Relaxed structures from a DFT study of an N vacancy near the interface of Si3N4 on the polar faces of GaN

They can include metastable forms and reference structures, such as a clean host or a free molecule. Learned potentials proposed many of the starting structures, and made any amorphous part.

A reaction's end (Ga75H23N145Si50, charge +1), relaxed in r2SCAN:
293
Lattice="11.4786 0 0 -0.4415 11.4701 0 -0.2932 -0.2245 23.9293" pbc="T T T"
H 7.252 10.29 0.031
N 10.16 1.234 0.449
N 0.033 6.633 0.549
N 9.182 4.407 0.692
N 1.687 0.435 0.842
N 6.993 1.968 0.802
N 3.838 2.716 0.845
N 0.761 3.572 0.839
N 6.132 4.983 0.772
N 2.169 8.859 0.835
N 10.54 9.637 0.789
N 4.301 11.096 0.788
N 3.058 5.779 0.867
N 8.304 7.356 0.938
N 5.266 8.081 0.9
N 7.419 10.404 1.02
Ga 8.737 2.501 1.256
Ga 9.234 10.973 1.321
Ga 6.53 0.274 1.45
Ga 0.405 1.682 1.36
Ga 5.691 3.173 1.413
Ga 10.95 4.878 1.424
Ga 4.752 6.264 1.419
Ga 1.785 7.032 1.368
Ga 10.136 7.843 1.354
Ga 0.843 10.185 1.388
Ga 3.372 0.904 1.46
Ga 2.583 4.089 1.468
Ga 7.845 5.562 1.469
Ga 3.918 9.34 1.496
Ga 6.999 8.615 1.568
N 0.359 1.742 3.339
N 8.799 2.505 3.274
N 10.969 4.833 3.345
N 10.108 7.847 3.317
N 9.223 10.937 3.303
N 6.536 0.196 3.405
N 3.476 0.948 3.41
N 5.656 3.261 3.374
N 2.572 4.003 3.411
N 7.877 5.55 3.389
N 4.817 6.317 3.391
N 1.695 7.091 3.355
N 3.913 9.364 3.416
N 0.818 10.123 3.364
N 7.005 8.612 3.473
Ga 1.684 0.45 3.987
Ga 10.095 1.237 3.99
Ga 7.015 1.995 3.957
Ga 3.902 2.734 4.028
Ga 0.806 3.509 3.997
Ga 9.213 4.267 3.985
Ga 6.104 5.03 4.023
Ga 3.026 5.807 3.983
Ga -0.049 6.603 4.018
Ga 8.355 7.335 4.021
Ga 2.125 8.862 4.021
Ga 10.535 9.647 3.976
Ga 7.459 10.428 4.008
Ga 5.231 8.084 4.061
Ga 4.347 11.157 4.056
N 7.012 1.984 5.932
N 9.22 4.273 5.941
N 10.535 9.644 5.941
N 1.693 0.454 5.963
N 10.099 1.221 5.957
N 3.905 2.74 5.98
N 0.815 3.509 5.956
N 6.119 5.031 5.969
N 3.025 5.804 5.951
N -0.061 6.582 5.969
N 8.348 7.342 5.968
N 5.232 8.095 5.999
N 2.136 8.874 5.974
N 7.459 10.411 5.965
N 4.348 11.157 6.003
Ga 6.564 0.207 6.596
Ga 3.451 0.963 6.62
Ga 0.387 1.729 6.618
Ga 8.767 2.486 6.579
Ga 5.677 3.237 6.585
Ga 2.583 4.022 6.598
Ga 10.988 4.787 6.586
Ga 7.888 5.55 6.564
Ga 4.785 6.298 6.595
Ga 1.718 7.085 6.593
Ga 10.108 7.876 6.601
Ga 7.009 8.623 6.578
Ga 3.899 9.37 6.612
Ga 0.816 10.149 6.618
Ga 9.223 10.909 6.604
N 8.766 2.486 8.536
N 5.672 3.227 8.54
N 11.005 4.789 8.545
N 7.885 5.56 8.514
N 4.79 6.287 8.548
N 1.725 7.087 8.541
N 7.005 8.623 8.534
N 6.555 0.19 8.563
N 3.455 0.961 8.58
N 0.4 1.722 8.595
N 2.587 4.016 8.562
N 10.114 7.901 8.563
N 3.899 9.354 8.558
N 0.827 10.144 8.597
N 9.225 10.904 8.57
Ga 9.22 4.285 9.105
Ga 6.12 5.006 9.135
Ga -0.043 6.598 9.132
Ga 8.342 7.35 9.115
Ga 5.236 8.077 9.133
Ga 10.1 1.221 9.185
Ga 6.999 1.974 9.184
Ga 3.904 2.744 9.214
Ga 0.845 3.506 9.233
Ga 3.017 5.797 9.2
Ga 2.143 8.855 9.226
Ga 7.454 10.401 9.178
Ga 4.327 11.138 9.177
Ga 1.718 0.439 9.281
Ga 10.558 9.681 9.275
N 9.222 4.316 11.037
N 10.083 1.229 11.126
N 6.126 4.968 11.092
N -0.05 6.637 11.064
N 8.351 7.362 11.063
N 5.254 8.038 11.082
N 4.293 11.087 11.119
N 7.003 1.955 11.16
N 3.902 2.749 11.174
N 0.838 3.519 11.235
N 3.01 5.801 11.154
N 2.16 8.825 11.191
N 7.447 10.395 11.158
N 1.733 0.422 11.268
N 10.573 9.741 11.329
Ga 10.983 4.86 11.633
Ga 7.867 5.559 11.618
Ga 6.487 0.153 11.72
Ga 8.79 2.538 11.682
Ga 4.802 6.244 11.71
Ga 10.12 7.909 11.699
Ga 6.993 8.603 11.657
Ga 5.669 3.202 11.78
Ga 1.685 7.048 11.83
Ga 3.945 9.281 11.754
Ga 3.502 0.958 11.869
Ga 0.365 1.702 11.852
Ga 2.609 4.043 11.919
Ga 9.146 10.999 11.87
Ga 0.956 10.107 12.017
H 3.788 1.106 13.448
H 0.225 1.497 13.388
N 9.002 2.914 13.532
N 6.132 -0.027 13.558
N 10.814 5.213 13.568
N 8.069 5.673 13.572
N 5.039 6.086 13.61
N 6.999 8.254 13.595
N 9.95 7.821 13.659
N 2.943 4.283 13.792
N 1.382 7.14 13.76
Si 8.367 7.301 13.844
N 4.092 8.662 13.76
N 9.064 -0.023 13.93
N 5.58 3.126 13.88
H 0.009 4.549 13.995
Si 9.208 4.526 14.042
N 1.601 9.809 13.967
H 6.547 3.387 14.104
H 4.289 9.604 14.136
Si 5.508 7.582 14.226
Si -0.23 6.84 14.287
H 0.476 2.624 14.448
Si 4.539 4.639 14.357
Si 2.409 8.328 14.494
H 9.358 10.946 14.479
Si 5.62 1.313 14.582
Si 7 11.173 14.62
Si 8.877 1.694 14.707
N 0.566 3.382 15.13
N 7.29 1.368 15.271
Si 2.173 3.911 15.265
Si 0.919 10.574 15.266
N 1.534 0.779 15.518
N 9.292 4.333 15.7
N 10.694 10.608 15.7
N 3.357 2.729 15.844
N 4.686 0.441 15.907
N 10.122 1.815 15.918
N 5.814 7.619 15.93
N 6.68 10.152 15.93
N 10.997 6.838 16.019
N 4.621 4.852 16.083
Si 10.654 3.436 16.169
N 2.877 8.019 16.164
Si -0.086 0.775 16.298
Si 3.034 1.164 16.287
H 9.121 5.11 16.323
H 7.293 4.08 16.435
H 6.743 4.576 16.423
N 1.89 5.278 16.383
Si 7.179 8.577 16.469
Si 9.694 7.666 16.916
Si 4.454 7.905 16.915
N 1.325 9.986 16.901
Si 5.316 10.847 16.923
Si 4.491 3.354 16.995
H 6.382 2.081 17.082
Si 3.381 5.417 17.206
Si 0.441 5.775 17.156
Si -0.321 10.181 17.328
N 4.302 9.553 17.53
N 11.054 4.22 17.611
Si 2.56 9.137 17.613
N 5.641 2.355 17.731
N 2.598 1.347 17.932
H 6.739 6.097 17.923
N -0.121 0.302 18.02
N 10.298 8.93 17.967
N 9.327 6.457 18.069
N 4.062 6.694 18.108
N 6.86 0.124 18.176
N 3.437 4.015 18.194
N 7.11 8.768 18.182
H 2.082 0.593 18.36
N 0.571 6.766 18.583
H 8.733 2.122 18.671
Si 7.885 5.99 18.833
Si 2.646 2.729 18.944
Si 7.378 10.371 18.905
N 9.646 2.201 19.111
Si 10.045 3.884 19.05
Si 5.893 1.27 19.154
N 8.333 4.42 19.331
N 2.117 8.843 19.341
Si 10.373 0.688 19.431
Si 10.53 6.526 19.359
N 8.978 10.686 19.523
Si 10.098 9.308 19.675
Si 4.267 6.272 19.834
Si 6.503 8.124 19.753
N 4.963 -0.068 19.949
Si 1.584 7.269 19.946
N 1.267 3.023 19.964
N 3.792 2.307 20.128
N 10.901 4.99 20.064
N 5.415 4.896 20.167
N 2.544 5.86 20.259
N 7.487 6.854 20.291
N 9.876 7.775 20.32
N 4.89 7.922 20.279
N 6.633 9.76 20.33
N 6.385 2.465 20.371
Si 7.106 4.022 20.448
N 2.136 0.318 20.512
Si 1.1 4.654 20.608
N -0.029 9.886 20.612
Si 1.72 10.061 20.591
Si 3.767 0.743 20.801
Si 4.881 3.368 20.763
Si 4.772 9.738 20.815
N 10.986 0.933 21.145
Si 1.124 1.596 21.065
H -0.379 10.708 21.125
Si 8.69 7.375 21.497
H 0.157 8.238 21.533
N 0.691 7.37 21.564
N 3.133 9.876 21.685
Si 7.254 10.106 21.933
N 8.354 0.295 22.155
N 7.36 4.293 22.18
N 0.759 4.83 22.316
N 8.207 8.761 22.331
N 4.513 3.639 22.422
N 9.541 6.03 22.375
N 5.523 10.151 22.412
H 7.556 0.835 22.511
N 4.074 0.941 22.476
Si 9.798 1.26 22.511
N 1.673 2.305 22.541
N 10.117 3.035 22.523
H 5.498 6.118 22.568
Si -0.168 6.24 22.658
Si 8.965 4.395 22.846
Si 0.377 3.355 23.047
Si 5.785 4.721 22.953
Si 4.046 10.831 22.969
Si 3.425 2.407 23.054
H 1.934 8.633 23.742
H 10.174 9.398 23.697
H 5.013 7.911 23.81
H 7.953 7.281 23.856

A reaction's end (Ga75H23N145Si50, charge +1), relaxed in r2SCAN:
293
Lattice="11.4786 0 0 -0.4415 11.4701 0 -0.2932 -0.2245 23.9293" pbc="T T T"
H 7.259 10.289 0.017
N 10.171 1.225 0.449
N 0.046 6.619 0.554
N 9.192 4.397 0.69
N 1.696 0.424 0.834
N 7.005 1.958 0.797
N 3.858 2.708 0.835
N 0.776 3.555 0.843
N 6.148 4.976 0.763
N 2.175 8.849 0.833
N 10.548 9.626 0.786
N 4.325 11.081 0.775
N 3.067 5.768 0.866
N 8.313 7.348 0.931
N 5.273 8.07 0.893
N 7.428 10.395 1.006
Ga 8.747 2.493 1.257
Ga 9.241 10.962 1.319
Ga 3.384 0.893 1.446
Ga 0.414 1.669 1.364
Ga 5.706 3.166 1.409
Ga 10.96 4.863 1.425
Ga 4.761 6.253 1.414
Ga 1.795 7.021 1.373
Ga 10.144 7.832 1.352
Ga 0.849 10.175 1.386
Ga 6.545 0.266 1.451
Ga 2.596 4.076 1.466
Ga 7.857 5.554 1.467
Ga 3.925 9.331 1.489
Ga 7.006 8.608 1.56
N 0.356 1.731 3.339
N 8.797 2.497 3.274
N 10.967 4.823 3.344
N 10.104 7.838 3.315
N 9.219 10.928 3.3
N 6.534 0.188 3.402
N 3.473 0.939 3.399
N 5.655 3.252 3.369
N 2.569 3.993 3.408
N 7.875 5.541 3.387
N 4.814 6.308 3.387
N 1.691 7.081 3.356
N 3.907 9.356 3.41
N 0.813 10.115 3.361
N 7.001 8.604 3.465
Ga 1.681 0.441 3.985
Ga 10.091 1.227 3.991
Ga 7.012 1.988 3.957
Ga 3.899 2.724 4.023
Ga 0.801 3.5 3.998
Ga 9.21 4.259 3.986
Ga 6.1 5.021 4.02
Ga 3.021 5.798 3.982
Ga -0.055 6.593 4.018
Ga 8.349 7.327 4.019
Ga 2.118 8.854 4.02
Ga 10.529 9.638 3.976
Ga 7.455 10.418 4.007
Ga 5.226 8.076 4.055
Ga 4.342 11.149 4.051
N 6.996 1.977 5.93
N 9.204 4.266 5.941
N 3.004 5.797 5.949
N 10.517 9.637 5.94
N 1.675 0.447 5.962
N 10.083 1.212 5.958
N 3.887 2.733 5.976
N 0.795 3.501 5.957
N 6.102 5.023 5.965
N -0.081 6.574 5.968
N 8.33 7.335 5.964
N 5.213 8.088 5.993
N 2.114 8.866 5.972
N 7.443 10.403 5.963
N 4.33 11.151 5.997
Ga 6.546 0.199 6.591
Ga 3.431 0.956 6.616
Ga 0.368 1.722 6.623
Ga 8.751 2.48 6.58
Ga 5.659 3.23 6.582
Ga 2.562 4.014 6.596
Ga 10.968 4.781 6.593
Ga 7.871 5.543 6.563
Ga 4.765 6.29 6.589
Ga 1.694 7.078 6.595
Ga 10.089 7.869 6.603
Ga 6.989 8.614 6.575
Ga 3.877 9.364 6.605
Ga 0.794 10.144 6.621
Ga 9.205 10.901 6.608
N 8.739 2.482 8.537
N 5.642 3.219 8.536
N 7.857 5.553 8.509
N 4.754 6.278 8.539
N 1.684 7.082 8.544
N 6.971 8.614 8.528
N 3.861 9.349 8.548
N 6.525 0.183 8.558
N 3.42 0.957 8.576
N 0.368 1.719 8.603
N 2.553 4.009 8.559
N 10.972 4.786 8.552
N 10.082 7.896 8.562
N 0.789 10.143 8.602
N 9.197 10.897 8.575
Ga 9.187 4.281 9.116
Ga 6.091 5.002 9.127
Ga 8.311 7.343 9.12
Ga 5.197 8.071 9.12
Ga 10.067 1.217 9.193
Ga 6.972 1.968 9.178
Ga 3.872 2.739 9.208
Ga 0.81 3.505 9.242
Ga 2.978 5.791 9.193
Ga -0.085 6.596 9.151
Ga 2.103 8.853 9.223
Ga 7.423 10.39 9.173
Ga 4.293 11.132 9.164
Ga 1.684 0.436 9.287
Ga 10.522 9.667 9.288
N 9.175 4.313 11.049
N 10.04 1.227 11.137
N 6.087 4.964 11.079
N 2.953 5.794 11.145
N -0.113 6.639 11.086
N 8.305 7.357 11.057
N 5.189 8.033 11.061
N 7.407 10.383 11.148
N 4.247 11.083 11.106
N 6.969 1.948 11.152
N 3.862 2.746 11.169
N 0.793 3.522 11.247
N 2.099 8.83 11.187
N 1.693 0.424 11.285
N 10.521 9.723 11.351
Ga 7.82 5.566 11.636
Ga 6.934 8.586 11.645
Ga 6.45 0.141 11.694
Ga 8.748 2.54 11.699
Ga 10.93 4.86 11.657
Ga 4.749 6.231 11.679
Ga 3.884 9.276 11.735
Ga 5.636 3.199 11.762
Ga 1.633 7.049 11.826
Ga 10.045 7.896 11.763
Ga 3.472 0.958 11.854
Ga 0.321 1.707 11.863
Ga 2.569 4.041 11.923
Ga 9.102 10.99 11.866
Ga 0.896 10.106 12.026
H 0.168 1.522 13.4
N 6.09 -0.055 13.525
H 3.836 1.119 13.453
N 6.878 8.244 13.544
N 8.94 2.919 13.561
N 10.739 5.213 13.599
N 7.98 5.667 13.58
N 4.954 6.07 13.577
N 1.318 7.152 13.745
N 9.849 7.792 13.736
N 3.979 8.666 13.743
N 5.562 3.108 13.842
N 2.926 4.237 13.797
N 9.03 -0.034 13.941
H -0.06 4.553 14.02
Si 8.234 7.298 13.953
N 1.507 9.83 13.992
H 6.533 3.351 14.071
Si 9.119 4.537 14.077
H 4.206 9.601 14.121
Si 5.384 7.582 14.163
Si 4.537 4.607 14.343
Si -0.279 6.832 14.313
H 0.408 2.675 14.448
Si 5.543 1.283 14.533
Si 2.309 8.348 14.506
H 9.315 10.933 14.492
Si 6.948 11.159 14.589
Si 8.82 1.686 14.722
N 0.521 3.414 15.148
N 7.228 1.336 15.251
Si 2.165 3.867 15.27
Si 0.886 10.645 15.292
N 1.487 0.859 15.499
H 7.94 7.56 15.625
N 3.376 2.706 15.844
N 9.186 4.363 15.753
N 10.69 10.649 15.817
N 4.646 0.407 15.893
N 10.062 1.843 15.935
N 5.597 7.61 15.876
N 6.603 10.123 15.883
N 4.731 4.796 16.07
N -0.31 6.8 16.063
Si 10.587 3.471 16.178
N 2.739 8.064 16.201
H 9.303 8.587 16.205
Si -0.116 0.843 16.326
Si 3.01 1.149 16.29
H 9.093 5.185 16.338
N 1.981 5.212 16.406
Si 6.918 8.539 16.408
Si 4.309 7.901 16.906
N 1.414 10.189 16.94
Si 5.283 10.842 16.916
H 6.446 2.015 17.019
Si 4.563 3.301 16.966
Si 10.122 7.761 17.071
Si 3.481 5.352 17.198
Si 0.544 5.708 17.183
Si -0.218 10.317 17.439
N 4.282 9.543 17.549
N 11.066 4.206 17.618
Si 2.531 9.204 17.649
N 5.73 2.317 17.686
H 6.87 6.077 17.8
N 2.642 1.347 17.941
N 6.901 0.081 18.144
N -0.084 0.426 18.074
N 9.449 6.555 18.082
N 4.064 6.671 18.096
N 7.152 8.72 18.095
N 3.546 3.976 18.196
N 10.671 8.977 18.179
H 2.176 0.589 18.411
N 0.654 6.697 18.617
H 8.7 2.156 18.76
Si 7.986 6.041 18.763
Si 2.708 2.725 18.945
Si 7.447 10.337 18.853
Si 5.966 1.261 19.13
Si 10.071 3.885 19.065
N 9.627 2.218 19.17
N 8.385 4.467 19.294
Si 10.605 6.511 19.412
N 2.102 8.861 19.372
Si 10.381 0.717 19.469
N 9.043 10.664 19.517
Si 6.532 8.106 19.711
Si 4.302 6.259 19.825
Si 10.222 9.329 19.805
N 5.02 -0.067 19.936
N 1.327 3.024 19.963
Si 1.643 7.255 19.971
N 3.842 2.3 20.133
N 10.942 4.964 20.091
N 5.461 4.901 20.155
N 7.542 6.862 20.236
N 4.924 7.916 20.249
N 6.448 2.485 20.329
N 2.606 5.846 20.29
N 6.69 9.735 20.278
Si 7.145 4.069 20.409
N 9.949 7.77 20.369
N 2.183 0.313 20.507
Si 1.151 4.641 20.626
Si 1.758 10.064 20.655
Si 3.82 0.739 20.793
Si 4.939 3.361 20.75
Si 4.82 9.736 20.791
N 0.025 9.885 20.838
Si 1.167 1.596 21.059
N 11.022 0.946 21.157
H -0.307 10.717 21.336
Si 8.725 7.363 21.49
N 0.753 7.339 21.587
H 0.247 8.227 21.587
N 3.192 9.869 21.689
Si 7.299 10.094 21.898
N 8.395 0.285 22.13
N 7.391 4.307 22.156
N 0.795 4.813 22.33
N 8.233 8.747 22.317
N 4.557 3.628 22.407
N 9.569 6.016 22.376
N 5.578 10.151 22.378
H 7.588 0.818 22.48
N 4.12 0.934 22.469
Si 9.825 1.261 22.518
N 1.709 2.296 22.54
N 10.142 3.03 22.531
H 5.522 6.117 22.562
Si -0.137 6.222 22.668
Si 8.988 4.387 22.844
Si 5.816 4.719 22.943
Si 3.463 2.401 23.043
Si 4.099 10.825 22.96
Si 0.404 3.338 23.052
H 1.938 8.617 23.741
H 10.185 9.386 23.693
H 7.963 7.267 23.85
H 5.018 7.894 23.803

A reaction's end (Ga75H23N145Si50, charge +1), relaxed in HSE06:
293
Lattice="11.4786 0 0 -0.4415 11.4701 0 -0.2932 -0.2245 23.9293" pbc="T T T"
H 7.254 10.284 0.034
N 10.162 1.235 0.45
N 0.03 6.633 0.543
N 9.183 4.408 0.689
N 6.995 1.967 0.822
N 3.839 2.717 0.842
N 0.762 3.572 0.834
N 6.132 4.983 0.77
N 2.168 8.86 0.841
N 10.54 9.638 0.797
N 4.302 11.093 0.782
N 1.687 0.435 0.862
N 3.057 5.78 0.888
N 8.307 7.358 0.941
N 5.268 8.081 0.908
N 7.42 10.401 1.02
Ga 8.74 2.502 1.257
Ga 9.233 10.973 1.325
Ga 0.406 1.685 1.36
Ga 5.691 3.174 1.413
Ga 10.951 4.878 1.418
Ga 4.754 6.264 1.423
Ga 1.782 7.033 1.369
Ga 10.136 7.842 1.358
Ga 0.843 10.185 1.397
Ga 6.531 0.27 1.451
Ga 3.376 0.905 1.458
Ga 2.583 4.086 1.468
Ga 7.846 5.562 1.466
Ga 3.919 9.34 1.498
Ga 7.001 8.614 1.574
N 0.358 1.742 3.34
N 8.801 2.505 3.276
N 10.969 4.833 3.342
N 10.108 7.845 3.322
N 9.223 10.936 3.306
N 6.536 0.192 3.407
N 3.479 0.947 3.409
N 5.656 3.261 3.376
N 2.572 4 3.411
N 7.878 5.548 3.388
N 4.819 6.316 3.395
N 1.693 7.09 3.358
N 3.913 9.363 3.419
N 0.817 10.122 3.371
N 7.007 8.61 3.478
Ga 1.686 0.451 3.983
Ga 10.096 1.236 3.99
Ga 7.015 1.993 3.953
Ga 3.903 2.732 4.027
Ga 0.805 3.509 3.996
Ga 9.214 4.266 3.984
Ga 6.105 5.028 4.024
Ga 3.025 5.805 3.978
Ga -0.049 6.6 4.019
Ga 8.355 7.332 4.024
Ga 2.125 8.86 4.024
Ga 10.534 9.645 3.979
Ga 7.459 10.426 4.011
Ga 5.232 8.083 4.063
Ga 4.347 11.156 4.058
N 7.012 1.98 5.929
N 9.22 4.271 5.942
N 3.024 5.8 5.949
N 10.534 9.64 5.944
N 1.694 0.451 5.962
N 10.099 1.217 5.957
N 3.905 2.737 5.98
N 0.815 3.506 5.956
N 6.12 5.028 5.971
N -0.062 6.58 5.971
N 8.348 7.338 5.972
N 5.232 8.092 6.002
N 2.136 8.87 5.976
N 7.459 10.407 5.969
N 4.348 11.154 6.004
Ga 6.564 0.204 6.595
Ga 3.451 0.96 6.619
Ga 0.387 1.726 6.615
Ga 8.767 2.483 6.576
Ga 5.677 3.233 6.583
Ga 2.583 4.019 6.596
Ga 10.988 4.784 6.585
Ga 7.888 5.547 6.566
Ga 4.784 6.295 6.593
Ga 1.719 7.081 6.592
Ga 10.108 7.872 6.604
Ga 7.009 8.619 6.58
Ga 3.899 9.368 6.613
Ga 0.816 10.146 6.616
Ga 9.222 10.906 6.604
N 8.765 2.48 8.534
N 5.671 3.221 8.538
N 11.005 4.784 8.543
N 7.885 5.555 8.518
N 4.788 6.282 8.546
N 1.724 7.082 8.541
N 7.005 8.617 8.539
N 6.555 0.186 8.563
N 3.455 0.956 8.579
N 0.399 1.718 8.593
N 2.587 4.013 8.56
N 10.113 7.896 8.568
N 3.898 9.35 8.559
N 0.827 10.139 8.595
N 9.224 10.899 8.571
Ga 9.222 4.278 9.1
Ga 6.116 5.001 9.132
Ga -0.042 6.592 9.131
Ga 8.341 7.346 9.12
Ga 5.234 8.071 9.132
Ga 10.1 1.217 9.181
Ga 6.998 1.97 9.182
Ga 3.903 2.739 9.212
Ga 0.846 3.502 9.229
Ga 3.017 5.792 9.201
Ga 2.142 8.851 9.223
Ga 7.453 10.398 9.178
Ga 4.328 11.133 9.178
Ga 1.718 0.434 9.276
Ga 10.558 9.678 9.272
N 9.226 4.305 11.031
N 10.083 1.222 11.123
N 6.122 4.958 11.088
N -0.049 6.629 11.063
N 8.349 7.355 11.077
N 5.25 8.03 11.081
N 4.295 11.078 11.121
N 7.001 1.951 11.158
N 3.9 2.743 11.173
N 0.839 3.515 11.231
N 3.01 5.797 11.155
N 2.158 8.82 11.19
N 7.445 10.391 11.16
N 1.732 0.415 11.26
N 10.572 9.736 11.327
Ga 10.983 4.853 11.632
Ga 7.865 5.537 11.602
Ga 6.486 0.151 11.724
Ga 8.791 2.529 11.679
Ga 4.803 6.236 11.714
Ga 10.128 7.904 11.692
Ga 6.984 8.601 11.654
Ga 0.367 1.698 11.843
Ga 5.665 3.194 11.778
Ga 1.684 7.044 11.832
Ga 3.941 9.272 11.752
Ga 3.5 0.95 11.864
Ga 2.61 4.039 11.917
Ga 9.147 10.994 11.866
Ga 0.956 10.104 12.013
H 3.764 1.093 13.447
H 0.23 1.494 13.386
N 9.007 2.904 13.528
N 6.139 -0.012 13.564
N 10.814 5.206 13.569
N 8.067 5.649 13.553
N 5.044 6.073 13.613
N 6.996 8.239 13.592
N 9.941 7.805 13.65
N 2.939 4.284 13.794
N 1.371 7.144 13.761
Si 8.36 7.277 13.771
N 4.089 8.65 13.76
N 9.066 -0.022 13.936
N 5.576 3.117 13.887
H 0.005 4.546 14.001
Si 9.211 4.516 14.035
N 1.599 9.806 13.968
H 6.54 3.386 14.108
H 4.288 9.588 14.138
Si 5.508 7.57 14.229
Si -0.241 6.834 14.287
Si 4.533 4.63 14.362
H 0.483 2.623 14.463
Si 2.404 8.326 14.495
H 9.359 10.952 14.487
Si 5.636 1.321 14.595
Si 7.003 11.179 14.628
Si 8.886 1.692 14.71
N 0.569 3.385 15.138
N 7.3 1.37 15.28
Si 2.174 3.921 15.273
Si 0.926 10.574 15.27
N 1.543 0.779 15.524
N 9.283 4.325 15.694
N 10.703 10.615 15.7
N 3.357 2.739 15.845
N 4.693 0.455 15.908
N 10.133 1.817 15.916
N 5.821 7.621 15.931
N 6.683 10.153 15.934
N 10.978 6.837 16.017
N 4.613 4.855 16.087
Si 10.652 3.44 16.167
N 2.88 8.019 16.164
Si -0.075 0.778 16.299
Si 3.042 1.172 16.289
H 9.123 5.108 16.31
N 1.882 5.283 16.391
H 7.293 4.102 16.481
H 6.737 4.595 16.467
Si 7.187 8.579 16.474
Si 9.68 7.673 16.916
Si 4.46 7.911 16.913
N 1.325 9.985 16.9
Si 5.32 10.852 16.923
Si 4.485 3.359 17
H 6.369 2.073 17.084
Si 3.374 5.424 17.209
Si 0.425 5.782 17.154
Si -0.319 10.185 17.328
N 4.3 9.558 17.519
N 11.041 4.232 17.607
Si 2.563 9.134 17.607
N 5.63 2.353 17.73
N 2.598 1.358 17.929
H 6.738 6.116 17.933
N -0.117 0.305 18.019
N 10.295 8.934 17.963
N 9.328 6.463 18.073
N 4.062 6.701 18.106
N 6.85 0.129 18.178
N 3.438 4.023 18.201
N 7.106 8.776 18.186
H 2.083 0.605 18.356
N 0.567 6.774 18.578
H 8.729 2.134 18.704
Si 7.889 6.001 18.84
Si 2.652 2.733 18.948
Si 7.372 10.378 18.904
Si 10.045 3.897 19.048
N 9.657 2.212 19.108
Si 5.88 1.279 19.154
N 8.336 4.43 19.338
N 2.121 8.844 19.335
Si 10.377 0.694 19.429
Si 10.531 6.537 19.361
N 8.976 10.695 19.516
Si 10.095 9.317 19.666
Si 4.267 6.28 19.83
Si 6.504 8.131 19.752
N 4.966 -0.066 19.95
Si 1.581 7.271 19.936
N 1.275 3.032 19.966
N 3.801 2.301 20.125
N 10.906 4.999 20.061
N 5.414 4.904 20.177
N 2.542 5.867 20.253
N 7.486 6.861 20.295
N 9.872 7.786 20.32
N 4.89 7.93 20.274
N 6.634 9.765 20.33
N 6.385 2.478 20.364
Si 7.101 4.038 20.448
N 2.135 0.323 20.504
Si 1.103 4.665 20.604
N -0.025 9.893 20.596
Si 1.723 10.066 20.578
Si 3.767 0.737 20.804
Si 4.884 3.368 20.764
Si 4.776 9.747 20.81
N 10.99 0.938 21.146
Si 1.128 1.605 21.061
H -0.372 10.712 21.11
N 0.682 7.368 21.546
Si 8.687 7.382 21.495
H 0.143 8.231 21.506
N 3.137 9.893 21.672
Si 7.257 10.107 21.931
N 8.363 0.292 22.161
N 7.36 4.297 22.18
N 0.759 4.833 22.312
N 8.202 8.761 22.334
N 4.514 3.635 22.421
N 9.539 6.032 22.371
N 5.525 10.155 22.407
H 7.563 0.836 22.499
N 4.07 0.942 22.477
Si 9.804 1.261 22.515
N 1.675 2.309 22.539
N 10.119 3.035 22.527
H 5.49 6.116 22.568
Si -0.174 6.239 22.648
Si 8.966 4.397 22.845
Si 5.784 4.719 22.949
Si 0.376 3.357 23.043
Si 4.049 10.834 22.963
Si 3.425 2.408 23.051
H 10.175 9.398 23.708
H 5.017 7.909 23.82
H 1.931 8.638 23.751
H 7.959 7.288 23.861
